Relaxed point defects in SmSrNaO3 (Imm2)

Each is one defect in a periodic cell, named by the atoms that it adds and removes. Nearby atoms may have rearranged, and its site needn't be the most stable one. Unless it was free, the lattice is the bulk crystal's, which may come from another functional.

One interstitial H atom (HNa9O27Sm9Sr9, charge +1), loosely relaxed in r2SCAN:
55
Lattice="5.327 7.2256 5.4422 -5.327 7.2256 5.4422 5.327 -7.2256 5.4422" pbc="T T T"
Sr 0.023 -0.027 3.565
O 3.6 -2.437 3.987
O -0.011 2.397 3.953
O 3.567 2.397 3.958
O 5.316 -4.828 5.435
O 1.806 -0.013 5.377
O -1.767 4.807 5.374
O 1.806 4.808 5.378
Sm 1.804 -2.438 5.511
Sm 5.349 -2.266 5.53
Sm -1.757 2.395 5.497
Sm 1.786 2.396 5.494
Sm 5.338 2.397 5.496
Sm 5.347 7.065 5.528
Sm -1.755 7.222 5.509
Sm 1.811 7.235 5.508
H 4.394 -4.84 5.728
O 3.579 -2.439 7.131
Na 0.022 -0.019 7.13
O 0.017 2.399 7.11
O 3.556 2.398 7.116
Na -3.515 4.798 7.144
Na 0.023 4.814 7.131
Na 3.532 4.793 7.147
O -3.545 7.209 7.116
O 0.022 7.225 7.114
O 3.581 7.236 7.13
Na 3.529 0.007 7.155
Na 3.36 9.627 7.556
Sr 1.794 -2.401 8.983
Sr 5.35 -2.402 9.007
Sr 1.795 2.398 8.962
Sr 5.334 2.4 8.985
Sr -1.778 7.21 8.97
Sr 1.791 7.193 8.983
O 1.766 0.003 9.436
O 5.354 0.004 9.428
O 8.928 0.008 9.424
O 1.767 4.791 9.439
O 5.353 4.793 9.429
O 1.806 9.622 9.383
O 3.541 2.397 10.809
O 7.214 2.397 10.819
O 0.012 7.235 10.82
O 3.557 7.214 10.813
O 0.015 12.017 10.824
Sm 3.574 4.798 10.953
O 1.781 9.625 12.547
Na 1.806 2.399 12.645
Na 5.312 2.394 12.616
O 1.785 4.814 12.561
O 5.348 4.792 12.561
Na 1.812 7.227 12.591
Sr 3.522 9.625 14.318
Sr 3.548 4.811 14.416

One interstitial H atom (HNa9O27Sm9Sr9, charge -1), loosely relaxed in r2SCAN:
55
Lattice="5.327 7.2256 5.4422 -5.327 7.2256 5.4422 5.327 -7.2256 5.4422" pbc="T T T"
Sm 0.002 0.178 0.17
H 0.004 1.564 1.85
Sr 0.002 0.061 3.539
O 3.528 -2.407 3.991
O 3.535 2.412 3.966
O 0.003 2.429 4.198
O 1.787 -0.003 5.407
O -1.77 4.796 5.372
O 1.774 4.796 5.371
Sm 5.33 -2.47 5.491
Sm 1.772 -2.393 5.517
Sm 5.329 2.414 5.502
Sm -1.773 7.19 5.507
Sm 1.775 7.19 5.506
Sm 1.784 2.402 5.552
O 3.546 -2.434 7.127
O 3.6 2.401 7.13
Na 0.002 4.805 7.147
Na 3.589 4.812 7.141
O -3.411 7.095 7.122
O 3.414 7.096 7.121
O 0.001 7.211 7.128
Na 0.002 0.014 7.194
Na 3.612 -0.023 7.155
O 0.002 2.407 7.157
Sr 5.328 -2.47 8.987
Sr 1.751 -2.376 9.037
Sr 1.817 2.41 8.966
Sr 5.328 2.401 9.019
Sr -1.768 7.21 9.003
Sr 1.77 7.21 9.003
O 5.328 -0.036 9.365
O 1.804 4.819 9.433
O 5.329 4.826 9.424
O 1.796 9.638 9.407
O 1.778 0.019 9.453
O 8.88 0.019 9.453
O 0.002 2.49 10.506
O 3.57 2.408 10.848
O 7.088 2.407 10.847
O 0.002 7.211 10.827
O 3.544 7.223 10.85
O 0.001 12.015 10.846
Sm 3.559 4.834 10.959
Sm 3.547 9.627 10.994
Na 1.905 2.392 12.639
Na 5.329 2.401 12.585
Na 8.752 2.393 12.641
O 1.785 4.791 12.57
O 5.329 4.83 12.584
Na 1.717 7.202 12.597
O 1.73 9.625 12.573
Na 1.741 12.037 12.582
Sr 3.513 9.635 14.409
Sr 3.579 4.849 14.48

One interstitial H atom (HNa9O27Sm9Sr9, atomic moments summing to 0.4 μB), loosely relaxed in r2SCAN:
55
Lattice="5.327 7.2256 5.4422 -5.327 7.2256 5.4422 5.327 -7.2256 5.4422" pbc="T T T"
Sr 0.002 0.049 3.553
O 3.567 -2.432 4.011
O 3.541 2.388 3.979
O 0.002 2.388 4.177
O 1.791 -0.01 5.398
O -1.785 4.786 5.395
O 1.789 4.786 5.396
Sm 1.772 -2.397 5.521
Sm 5.33 2.389 5.528
Sm -1.771 7.173 5.522
Sm 1.774 7.172 5.521
Sm 5.328 -2.357 5.559
Sm 1.775 2.387 5.569
Sm 5.329 7.136 5.565
H 5.328 -4.856 6.223
O 3.507 -2.387 7.143
O 3.591 2.388 7.147
O -3.498 7.155 7.146
O 0.001 7.202 7.135
O 3.5 7.155 7.145
Na 3.56 -0.014 7.2
O 0.002 2.387 7.19
Na 0.002 4.791 7.184
Na 3.552 4.791 7.2
Na -3.291 9.612 7.326
Na 3.294 9.613 7.325
Sr 5.329 -2.498 8.999
Sr 1.827 2.389 8.988
Sr 5.327 2.389 9.03
Sr -1.769 7.191 9.01
Sr 1.771 7.191 9.009
O 5.329 -0.045 9.411
O 5.33 4.821 9.412
O 1.791 9.613 9.42
O 1.762 -0.016 9.457
O 8.896 -0.016 9.456
O 1.765 4.794 9.454
O 0.001 2.395 10.602
O 3.54 7.215 10.84
O 3.56 2.387 10.853
O 7.098 2.387 10.852
O 0.002 7.203 10.857
O 0.002 12.025 10.859
Sm 3.56 4.829 10.963
Sm 3.556 9.613 11.013
Na 5.33 2.389 12.575
O 1.824 4.84 12.585
O 5.329 4.801 12.581
Na 1.772 7.212 12.642
Na 5.329 7.211 12.631
O 1.739 9.614 12.591
Na 1.778 12.017 12.642
Sr 3.503 9.615 14.43
Sr 3.557 4.812 14.455
Sr 7.099 4.812 14.455

One interstitial H atom (HNa9O27Sm9Sr9, charge +1), loosely relaxed in HSE06:
55
Lattice="5.327 7.2256 5.4422 -5.327 7.2256 5.4422 5.327 -7.2256 5.4422" pbc="T T T"
Sr 0.024 -0.029 3.571
O 3.601 -2.434 4.015
O -0.009 2.397 3.984
O 3.568 2.397 3.994
O 1.808 -0.012 5.365
O -1.77 4.807 5.358
O 1.805 4.808 5.364
Sm 1.807 -2.44 5.51
Sm 5.351 -2.256 5.53
Sm -1.755 2.396 5.494
Sm 1.783 2.397 5.492
Sm 5.337 2.396 5.501
Sm 5.347 7.052 5.529
Sm -1.754 7.223 5.509
Sm 1.815 7.239 5.508
H 4.396 -4.832 5.702
O 3.58 -2.441 7.121
Na 0.023 -0.02 7.111
Na 3.525 0.006 7.142
O 0.014 2.399 7.101
O 3.553 2.396 7.109
Na -3.509 4.792 7.129
Na 0.022 4.817 7.109
Na 3.526 4.789 7.132
O -3.542 7.202 7.107
O 0.024 7.231 7.104
O 3.582 7.237 7.123
Na 3.344 9.625 7.556
Sr 1.793 -2.401 8.989
Sr 5.35 -2.403 9.012
Sr 1.794 2.398 8.969
Sr 5.333 2.398 8.998
Sr -1.779 7.214 8.974
Sr 1.792 7.195 8.99
O 1.8 9.622 9.418
O 1.767 0 9.465
O 5.356 0.006 9.46
O 8.929 0.005 9.451
O 1.767 4.794 9.467
O 5.353 4.789 9.458
O 3.541 2.398 10.799
O 7.209 2.399 10.813
O 0.012 7.228 10.816
O 3.557 7.214 10.802
O 0.013 12.018 10.815
O -0.01 2.399 10.868
Sm 3.575 4.798 10.952
O 1.785 9.623 12.544
Na 1.807 2.397 12.631
Na 5.312 2.399 12.595
O 1.786 4.818 12.551
O 5.348 4.793 12.55
Na 1.819 7.228 12.577
Sr 3.523 9.625 14.322
Sr 3.547 4.807 14.42

One interstitial H atom (HNa9O27Sm9Sr9, atomic moments summing to 0.4 μB), loosely relaxed in HSE06:
55
Lattice="5.327 7.2256 5.4422 -5.327 7.2256 5.4422 5.327 -7.2256 5.4422" pbc="T T T"
Sr 0.001 0.051 3.555
Sr 0.001 4.724 3.559
O 3.568 -2.431 4.047
O 3.543 2.387 4.012
O 0.002 2.387 4.217
O 1.788 -0.008 5.386
O -1.786 4.783 5.384
O 1.788 4.783 5.384
Sm 1.771 -2.392 5.521
Sm 5.329 2.388 5.53
Sm -1.768 7.168 5.522
Sm 1.771 7.168 5.522
Sm 5.33 -2.339 5.562
Sm 1.78 2.386 5.569
Sm 5.329 7.118 5.565
H 5.328 -4.845 6.194
O 3.502 -2.373 7.133
O 3.591 2.388 7.142
O -3.493 7.146 7.133
O 3.496 7.146 7.133
O 0.001 7.2 7.127
Na 3.556 -0.009 7.183
O 0.002 2.387 7.18
Na 0.001 4.789 7.161
Na 3.553 4.786 7.181
Na -3.296 9.614 7.311
Na 3.299 9.614 7.311
Sr 1.829 2.388 8.996
Sr 5.328 2.388 9.047
Sr -1.771 7.189 9.015
Sr 1.773 7.19 9.015
O 5.329 -0.046 9.444
O 5.33 4.821 9.445
O 1.762 -0.019 9.491
O 8.897 -0.018 9.491
O 1.765 4.795 9.489
O 1.789 9.613 9.455
O 0.002 2.394 10.596
O 3.556 2.387 10.841
O 7.102 2.388 10.841
O 0.001 7.205 10.848
O 3.541 7.218 10.827
O 0.002 12.024 10.849
Sm 3.56 4.833 10.963
Sm 3.551 9.612 11.012
Na 5.329 2.389 12.555
O 5.329 4.803 12.571
O 1.83 4.853 12.575
Na 1.774 7.217 12.625
Na 5.328 7.213 12.609
O 1.739 9.614 12.585
Na 1.778 12.012 12.624
Sr 3.501 9.614 14.438
Sr 3.556 4.812 14.459
Sr 7.101 4.811 14.458

One interstitial H atom (HNa9O27Sm9Sr9, charge -1), loosely relaxed in HSE06:
55
Lattice="5.327 7.2256 5.4422 -5.327 7.2256 5.4422 5.327 -7.2256 5.4422" pbc="T T T"
Sm 0.002 0.218 0.189
H 0.003 1.556 1.833
Sr 0.001 0.067 3.55
O 3.53 -2.409 4.019
O 3.535 2.409 3.991
O 0.002 2.432 4.225
O 1.786 -0.003 5.399
O -1.774 4.796 5.365
O 1.777 4.796 5.365
Sm 5.33 -2.477 5.491
Sm 1.773 -2.391 5.517
Sm 5.33 2.411 5.501
Sm -1.773 7.188 5.508
Sm 1.776 7.188 5.508
Sm 1.788 2.403 5.55
O 3.543 -2.429 7.119
Na 3.612 -0.024 7.132
O 3.602 2.397 7.121
Na 0.002 4.803 7.121
Na 3.594 4.811 7.119
O -3.399 7.1 7.115
O 3.402 7.099 7.114
O 0.002 7.208 7.116
Na 0.002 0.012 7.171
O 0.001 2.405 7.151
Sr 5.328 -2.469 8.988
Sr 1.824 2.409 8.967
Sr 5.328 2.399 9.026
Sr -1.761 7.205 9.009
Sr 1.764 7.205 9.009
O 5.33 -0.036 9.393
O 1.798 9.634 9.433
O 1.769 0.023 9.489
O 8.891 0.023 9.489
O 1.803 4.817 9.462
O 5.33 4.824 9.455
O 0.002 2.498 10.502
O 3.568 2.41 10.837
O 7.089 2.41 10.837
O 0.001 7.212 10.815
O 3.544 7.223 10.841
O 0.002 11.987 10.837
Sm 3.558 4.835 10.96
Sm 3.543 9.628 10.992
Na 1.913 2.395 12.634
Na 5.328 2.401 12.564
Na 8.744 2.394 12.635
O 1.788 4.797 12.561
O 5.329 4.831 12.577
Na 1.718 7.202 12.574
O 1.729 9.622 12.564
Na 1.737 12.037 12.561
Sr 3.506 9.635 14.41
Sr 3.584 4.847 14.488
Sr 7.074 4.847 14.488
